Relaxed surfaces of NbSbO5 (C2/c)

Miller indices refer to the conventional cell with roughly a = 8.6 Å, b = 6.3 Å, c = 7.3 Å, beta = 115.1°. A slab's termination, or an adsorbate's site, needn't be the most stable one. Unless it was free, the lattice is the bulk crystal's, which may come from another functional.

A (110) slab (6 Nb, 30 O and 6 Sb atoms), relaxed in r2SCAN+rVV10:
42
Lattice="5.2224 0 0 2.4639 6.7806 0 0 0 31.8869" pbc="T T F"
O 3.258 6.666 7.349
Nb 3.28 6.423 9.028
O 4.289 4.828 9.517
O 6.758 6.537 9.776
O 1.829 0.973 9.933
O 4.195 2.35 10.556
Sb 3.315 0.74 11.121
Sb 4.416 4.086 11.263
O 2.737 4.604 11.926
O 5.389 5.691 11.937
O 4.71 0.468 12.569
O 2.169 1.434 12.575
O 5.509 3.426 12.747
Nb 6.826 5.183 13.387
Nb 0.659 1.593 13.681
O 2.159 3.609 14.399
O 3.081 6.235 14.353
O 5.67 5.742 14.736
O 4.488 2.117 14.853
O 1.871 1.281 15.382
Sb 3.002 2.79 15.943
Sb 4.234 6.18 15.943
O 4.134 4.298 16.505
O 1.517 3.462 17.033
O 2.799 6.617 17.151
O 3.845 1.97 17.488
O 5.387 6.124 17.534
Nb 5.345 3.986 18.206
Nb 4.401 0.396 18.499
O 5.718 2.153 19.14
O 3.836 4.145 19.312
O 6.517 5.111 19.318
O 3.268 0.975 19.961
O 3.079 6.668 19.95
Sb 1.588 1.494 20.624
Sb 2.689 4.839 20.765
O 1.809 3.229 21.331
O 4.175 4.606 21.954
O 6.933 5.823 22.111
O 1.716 0.751 22.37
Nb 5.189 5.937 22.859
O 5.21 5.694 24.538

A (010) slab (8 Nb, 40 O and 8 Sb atoms), relaxed in r2SCAN+rVV10:
56
Lattice="7.2144 0 0 -3.5672 7.6243 0 0 0 26.3868" pbc="T T F"
O -3.491 7.529 7.118
O 3.844 0.069 7.58
O 1.668 2.003 7.927
O 3.783 3.666 7.861
O -1.51 5.65 8.118
Nb 2.124 0.038 8.2
O 5.785 1.921 8.303
O 1.911 5.639 8.265
Nb 2.366 7.586 8.267
Sb 2.024 3.755 8.63
Sb -1.709 3.807 8.651
O 0.149 3.84 9.32
O -3.295 7.421 9.546
O 2.716 0.357 9.912
O 2.259 3.69 10.528
O 5.215 3.801 10.548
O 5.328 0.041 10.697
O -0.014 5.705 11.336
O 0.103 1.923 11.373
Nb 0.114 3.815 11.451
Sb 3.57 7.612 11.478
Sb 3.598 0.011 11.58
O 3.62 5.675 11.729
O 3.703 1.94 11.918
Nb 3.754 3.81 11.959
O -1.823 7.577 12.335
O 1.532 3.969 12.812
O -1.335 3.742 12.876
O 6.777 0.07 13.449
O 0.343 7.468 13.513
O 3.697 3.86 13.99
Nb 1.687 0.003 14.366
O 1.739 1.873 14.407
O -1.746 5.762 14.596
Sb 1.843 3.801 14.745
Sb -1.695 3.825 14.847
Nb 1.761 7.622 14.874
O 5.339 1.89 14.952
O 1.889 5.732 14.989
O 0.113 3.772 15.628
O 0.227 0.012 15.777
O 3.183 0.122 15.797
O 2.726 3.456 16.413
O 5.17 4.016 16.779
O 1.726 7.597 17.005
Sb 7.15 0.005 17.674
Sb 3.418 0.057 17.695
O -0.343 1.892 18.022
Nb 3.318 3.775 18.125
Nb -0.491 3.851 18.058
O -0.036 5.798 18.06
O 3.385 5.787 18.207
O 3.774 1.81 18.398
O 1.659 0.147 18.464
O 1.598 3.744 18.745
O 5.366 3.908 19.207

A (001) slab (8 Nb, 40 O and 8 Sb atoms), relaxed in r2SCAN+rVV10:
56
Lattice="5.2224 0 0 -2.0997 9.9671 0 0 0 27.8491" pbc="T T F"
Sb 1.388 0.483 7.356
O 0.496 3.697 7.394
O 0.89 9.448 7.783
O -0.095 4.896 7.96
O -1.83 9.411 8.468
O 1.518 1.832 8.883
O 2.798 6.874 9.037
Nb 1.826 8.554 9.219
Nb 0.27 3.568 9.294
O 3.976 2.603 9.609
O 0.257 7.655 9.753
O 3.549 0.079 10.521
Sb 2.489 1.715 10.598
O -0.164 5.071 10.56
Sb -1.236 6.74 10.562
O 1.61 3.462 10.852
O 3.079 8.407 11.092
O 0.987 0.91 11.498
O 2.555 5.834 11.545
O 3.566 1.739 12.23
O -0.152 6.703 12.262
Nb 2.68 9.935 12.335
Nb 1.089 5.036 12.356
O -0.186 3.863 13.089
O 1.315 8.92 13.137
O 2.408 4.169 13.723
O -1.278 9.15 13.712
Sb 3.714 2.707 13.923
Sb 0.017 7.707 13.926
O -0.213 1.264 14.137
O 1.322 6.245 14.126
O 2.416 1.493 14.712
O -1.306 6.55 14.76
Nb 1.051 0.479 15.514
Nb 2.642 5.378 15.493
O 3.882 3.71 15.588
O 0.164 8.675 15.619
O 1.176 4.58 16.304
O 2.744 9.503 16.352
O 0.652 2.007 16.757
O 2.12 6.952 16.997
O 2.281 0.368 17.328
Sb -0.255 3.674 17.287
O 3.895 5.342 17.289
Sb 1.241 8.699 17.251
O 3.474 2.759 18.096
O -0.245 7.811 18.24
Nb 1.904 1.86 18.63
Nb 3.461 6.846 18.556
O 0.933 3.54 18.812
O 2.213 8.581 18.966
O 0.338 1.002 19.381
O 3.825 5.518 19.889
O 2.84 0.965 20.066
O 3.235 6.717 20.455
Sb 2.343 9.931 20.493

A (10-2) slab (12 Nb, 60 O and 12 Sb atoms), relaxed in r2SCAN+rVV10:
84
Lattice="6.1838 0 0 0 15.2488 0 0 0 24.5368" pbc="T T F"
O 0.059 2.017 7.383
O 6.163 5.547 7.41
O 4.113 7.596 7.431
O 6.124 9.641 7.383
O 0.021 13.171 7.41
O 2.071 15.22 7.431
O 2.292 3.815 7.742
Sb 5.988 7.608 7.731
O 3.892 11.439 7.742
Sb 0.196 15.233 7.731
Nb 0.42 3.795 8.056
Nb 5.764 11.419 8.056
O 1.641 7.577 8.222
O 4.543 15.201 8.222
O 5.123 3.7 9.358
Nb 3.189 7.594 9.362
O 1.061 11.324 9.358
Nb 2.994 15.218 9.362
O 0.805 0.017 9.542
O 2.998 1.85 9.541
Sb 3.156 3.786 9.508
O 3.316 5.717 9.499
O 5.379 7.642 9.542
O 3.186 9.474 9.541
Sb 3.028 11.411 9.508
O 2.868 13.341 9.499
O 1.207 3.876 9.937
O 4.977 11.5 9.937
O 1.902 7.482 11.04
O 4.281 15.106 11.04
O 5.998 1.902 11.299
Sb 6.143 7.593 11.344
O 0.186 9.526 11.299
Sb 0.041 15.217 11.344
O 3.779 3.768 11.377
O 5.971 5.651 11.363
O 2.405 11.393 11.377
O 0.212 13.276 11.363
Nb 5.898 3.774 11.515
Nb 0.286 11.399 11.515
O 1.951 0.06 11.705
O 4.233 7.685 11.705
O 1.141 3.667 12.832
O 5.043 11.291 12.832
Nb 2.806 7.577 13.022
Nb 3.377 15.201 13.022
O 3.278 1.825 13.238
Sb 3.051 3.758 13.192
O 2.88 5.7 13.174
O 0.687 7.583 13.16
O 2.906 9.449 13.238
Sb 3.133 11.383 13.192
O 3.304 13.324 13.174
O 5.497 15.207 13.16
O 4.994 3.87 13.497
O 1.189 11.494 13.497
O 4.299 7.475 14.6
O 1.885 15.1 14.6
O 0.094 1.877 14.995
O 2.287 3.71 14.995
O 0.224 5.635 15.038
Sb 0.064 7.565 15.029
O 6.09 9.502 14.995
O 3.896 11.334 14.995
O 5.96 13.259 15.038
Sb 6.12 15.189 15.029
O 4.153 0.027 15.179
Nb 0.097 3.758 15.175
O 2.031 7.651 15.179
Nb 6.086 11.382 15.175
O 4.733 3.775 16.315
O 1.451 11.399 16.315
Nb 3.512 7.556 16.481
Nb 2.672 15.181 16.481
Sb 2.896 3.743 16.806
O 5.384 7.537 16.794
Sb 3.288 11.368 16.806
O 0.8 15.161 16.794
O 1.021 3.756 17.106
O 3.071 5.805 17.127
O 5.163 11.38 17.106
O 3.113 13.429 17.127
O 3.032 1.71 17.154
O 3.151 9.335 17.154
